Relaxed crystal structures

CrPt (P4/mmm), no spin, relaxed in PBE:
{"group": "P4/mmm", "cell": {"a": 2.648, "c": 3.882}, "sites": [["Cr", "1a", 0, 0, 0], ["Pt", "1d", 0.5, 0.5, 0.5]]}

CrZn (P4/mmm), relaxed in PBE:
{"group": "P4/mmm", "cell": {"a": 2.644, "c": 3.997}, "sites": [["Cr", "1a", 0, 0, 0], ["Zn", "1d", 0.5, 0.5, 0.5]]}

CrRh (P4/mmm), relaxed in PBE:
{"group": "P4/mmm", "cell": {"a": 2.687, "c": 3.678}, "sites": [["Cr", "1a", 0, 0, 0], ["Rh", "1d", 0.5, 0.5, 0.5]]}
